Relaxed structures: P63/mmc Mg(0001) on P6/mmm TaB2(0001)

7 cells of Mg(0001) on 7 of TaB2(0001), with [5-1-40] along [5-4-10]; the film is strained by −1.9% and −1.9% in the plane and +1.0% along its normal. The learned potential PET-MAD placed the film on the substrate, for up to three pairs of terminations. DFT then relaxed up to 6 Å on each side of the interface, with the rest of the substrate held and the rest of the film rigid, and the same atoms of each slab alone.

The interface (B56Mg35Ta28), relaxed in r2SCAN+rVV10:
119
Lattice="-1.541 8.0072 0 -6.1639 -5.3381 0 0 0 38.4" pbc="T T F"
B -6.162 -3.561 7.007
B -6.163 -1.782 7.007
B -3.081 -1.782 7.007
B -4.621 -0.891 7.007
B -1.539 -0.892 7.007
B -4.622 0.887 7.007
B -1.54 0.887 7.007
B -6.162 1.777 7.007
B -3.08 1.778 7.007
B -6.163 3.556 7.007
B -3.081 3.556 7.007
B -4.621 4.447 7.007
B -1.539 4.447 7.007
B -1.54 6.225 7.007
Ta -4.623 -2.671 8.635
Ta -6.164 -0.002 8.635
Ta -3.082 -0.002 8.635
Ta -4.623 2.667 8.635
Ta -1.541 2.667 8.635
Ta -3.082 5.336 8.635
Ta -1.541 8.005 8.635
B -6.164 -3.559 10.271
B -6.165 -1.779 10.271
B -3.083 -1.78 10.271
B -4.623 -0.89 10.271
B -1.541 -0.89 10.271
B -4.624 0.89 10.271
B -1.542 0.89 10.271
B -6.164 1.779 10.271
B -3.082 1.779 10.271
B -6.165 3.559 10.271
B -3.083 3.559 10.271
B -4.623 4.448 10.271
B -1.541 4.448 10.271
B -1.542 6.228 10.271
Ta -4.623 -2.669 11.913
Ta -6.164 0 11.913
Ta -3.082 0 11.913
Ta 0 0 11.913
Ta -4.623 2.669 11.913
Ta -1.541 2.669 11.913
Ta -3.082 5.338 11.913
B -6.164 -3.559 13.568
B -6.164 -1.779 13.568
B -3.082 -1.779 13.568
B -4.623 -0.89 13.568
B -1.541 -0.89 13.568
B -4.623 0.89 13.568
B -1.541 0.89 13.568
B -6.164 1.779 13.568
B -3.082 1.779 13.568
B -6.164 3.559 13.568
B -3.082 3.559 13.568
B -4.623 4.448 13.568
B -1.541 4.448 13.568
B -1.541 6.228 13.568
Ta -4.623 -2.669 15.204
Ta -6.165 0 15.205
Ta -3.083 0.001 15.206
Ta 0 0 15.206
Ta -4.623 2.67 15.206
Ta -1.542 2.669 15.206
Ta -3.083 5.339 15.205
B -6.163 -3.561 16.878
B -6.165 -1.78 16.885
B -3.083 -1.777 16.886
B -4.626 -0.893 16.877
B -1.542 -0.891 16.881
B -4.625 0.892 16.889
B -1.542 0.89 16.888
B -6.163 1.776 16.881
B -3.083 1.777 16.88
B -6.162 3.562 16.885
B -3.081 3.561 16.889
B -4.623 4.448 16.878
B -1.543 4.445 16.881
B -1.541 6.229 16.887
Ta -4.622 -2.668 18.422
Ta -6.167 -0.01 18.42
Ta -3.09 0.001 18.421
Ta -7.696 2.672 18.418
Ta -4.619 2.675 18.423
Ta -1.539 2.66 18.423
Ta -3.084 5.343 18.421
Mg -1.515 -0.818 20.814
Mg -6.141 1.725 20.819
Mg -1.604 4.424 20.827
Mg -6.116 -3.573 20.855
Mg -4.643 -0.91 20.861
Mg -3.085 1.78 20.858
Mg -4.641 4.484 20.855
Mg -4.575 -2.593 23.564
Mg -4.105 0.463 23.592
Mg -1.302 1.611 23.594
Mg -3.672 3.477 23.591
Mg -6.89 -0.623 23.651
Mg -6.622 2.442 23.656
Mg -3.252 6.47 23.672
Mg -5.642 -3.977 26.229
Mg -5.201 -0.927 26.229
Mg -2.339 0.217 26.229
Mg -4.761 2.124 26.229
Mg -1.899 3.268 26.229
Mg -4.321 5.174 26.229
Mg -1.459 6.318 26.229
Mg -4.541 -2.582 28.847
Mg -1.679 -1.438 28.847
Mg -6.962 -0.675 28.847
Mg -4.1 0.468 28.847
Mg -1.238 1.612 28.847
Mg -6.522 2.375 28.847
Mg -3.66 3.519 28.847
Mg -5.641 -3.977 31.487
Mg -5.201 -0.927 31.487
Mg -2.339 0.217 31.487
Mg -4.76 2.123 31.487
Mg -1.899 3.267 31.487
Mg -4.32 5.174 31.487
Mg -1.458 6.318 31.487

The strained slab of P63/mmc Mg(0001) alone (Mg35), relaxed in r2SCAN+rVV10:
35
Lattice="-1.541 8.0072 0 -6.1639 -5.3381 0 0 0 24" pbc="T T F"
Mg -5.666 -3.969 6.712
Mg -5.226 -0.919 6.713
Mg -2.364 0.225 6.713
Mg -4.786 2.131 6.711
Mg -1.924 3.275 6.712
Mg -4.345 5.182 6.712
Mg -1.484 6.326 6.712
Mg -4.576 -2.603 9.393
Mg -1.714 -1.46 9.393
Mg -6.998 -0.697 9.393
Mg -4.136 0.447 9.394
Mg -1.273 1.591 9.393
Mg -6.557 2.353 9.393
Mg -3.695 3.497 9.393
Mg -5.664 -3.988 11.999
Mg -5.224 -0.937 11.999
Mg -2.362 0.207 11.999
Mg -4.784 2.113 11.999
Mg -1.922 3.257 11.999
Mg -4.343 5.163 11.999
Mg -1.482 6.307 11.999
Mg -4.563 -2.593 14.617
Mg -1.701 -1.449 14.617
Mg -6.985 -0.686 14.617
Mg -4.123 0.458 14.617
Mg -1.261 1.602 14.617
Mg -6.545 2.364 14.617
Mg -3.683 3.508 14.617
Mg -5.664 -3.988 17.257
Mg -5.223 -0.938 17.257
Mg -2.362 0.206 17.257
Mg -4.783 2.113 17.257
Mg -1.921 3.257 17.257
Mg -4.343 5.163 17.257
Mg -1.481 6.307 17.257

The interface (B56Mg35Ta28), relaxed in r2SCAN+rVV10:
119
Lattice="-1.541 8.0072 0 -6.1639 -5.3381 0 0 0 38.4" pbc="T T F"
Ta -4.625 -2.67 7.345
Ta -6.166 -0.001 7.345
Ta -3.084 -0.001 7.345
Ta -0.002 -0.001 7.345
Ta -4.625 2.668 7.345
Ta -1.543 2.668 7.345
Ta -3.084 5.338 7.345
B -6.166 -3.56 8.897
B -6.166 -1.779 8.897
B -3.084 -1.779 8.897
B -4.625 -0.891 8.897
B -1.543 -0.891 8.897
B -4.625 0.89 8.897
B -1.543 0.89 8.897
B -6.166 1.778 8.897
B -3.084 1.778 8.897
B -6.166 3.559 8.897
B -3.084 3.559 8.897
B -4.625 4.447 8.897
B -1.543 4.447 8.897
B -1.543 6.228 8.897
Ta -4.623 -2.67 10.562
Ta -6.164 -0.001 10.562
Ta -3.082 -0.001 10.562
Ta -4.623 2.668 10.562
Ta -1.541 2.668 10.562
Ta -3.082 5.337 10.562
Ta -1.541 8.006 10.562
B -6.164 -3.559 12.219
B -6.164 -1.779 12.219
B -3.082 -1.779 12.219
B -4.623 -0.89 12.219
B -1.541 -0.89 12.219
B -4.623 0.89 12.219
B -1.541 0.89 12.219
B -6.164 1.779 12.219
B -3.082 1.779 12.219
B -6.164 3.559 12.219
B -3.082 3.559 12.219
B -4.623 4.448 12.219
B -1.541 4.448 12.219
B -1.541 6.228 12.219
Ta -4.623 -2.669 13.874
Ta -6.164 0 13.874
Ta -3.082 0 13.874
Ta 0 0 13.874
Ta -4.623 2.669 13.874
Ta -1.541 2.669 13.874
Ta -3.082 5.338 13.874
B -6.163 -3.558 15.523
B -6.166 -1.78 15.524
B -3.085 -1.778 15.525
B -4.62 -0.89 15.524
B -1.54 -0.889 15.522
B -4.624 0.889 15.523
B -1.544 0.89 15.524
B -6.162 1.779 15.522
B -3.08 1.779 15.525
B -6.166 3.56 15.524
B -3.083 3.558 15.522
B -4.621 4.449 15.523
B -1.539 4.447 15.524
B -1.542 6.228 15.521
Ta -4.623 -2.669 17.137
Ta -6.161 0.001 17.132
Ta -3.083 -0.001 17.142
Ta -0.002 0 17.131
Ta -4.623 2.671 17.131
Ta -1.541 2.67 17.137
Ta -3.081 5.335 17.127
B -6.165 -3.559 18.854
B -6.162 -1.782 18.86
B -3.08 -1.778 18.862
B -4.627 -0.89 18.86
B -1.541 -0.886 18.855
B -4.622 0.887 18.857
B -1.534 0.892 18.859
B -6.165 1.776 18.855
B -3.085 1.782 18.865
B -6.157 3.558 18.86
B -3.082 3.562 18.852
B -4.624 4.448 18.855
B -1.549 4.45 18.858
B -1.539 6.227 18.853
Mg -4.607 -2.67 20.633
Mg -6.199 -0.052 20.595
Mg -3.077 0.025 20.613
Mg -4.605 2.636 20.615
Mg -7.657 2.684 20.578
Mg -1.552 2.68 20.625
Mg -3.124 5.376 20.6
Mg -6.191 -2.405 23.289
Mg -3.332 -1.319 23.286
Mg -2.896 1.786 23.272
Mg -5.345 3.715 23.299
Mg -2.39 4.789 23.346
Mg -0.522 -0.144 23.392
Mg -5.723 0.693 23.355
Mg -4.391 -2.679 25.908
Mg -6.813 -0.772 25.908
Mg -3.951 0.372 25.908
Mg -1.089 1.516 25.908
Mg -6.372 2.278 25.908
Mg -3.511 3.422 25.908
Mg -3.07 6.472 25.908
Mg -6.152 -2.428 28.526
Mg -3.29 -1.284 28.526
Mg -0.428 -0.14 28.526
Mg -5.712 0.623 28.526
Mg -2.85 1.767 28.526
Mg -5.271 3.673 28.526
Mg -2.41 4.817 28.526
Mg -4.391 -2.679 31.166
Mg -6.812 -0.773 31.166
Mg -3.95 0.371 31.166
Mg -1.089 1.515 31.166
Mg -6.372 2.278 31.166
Mg -3.51 3.422 31.166
Mg -3.07 6.472 31.166
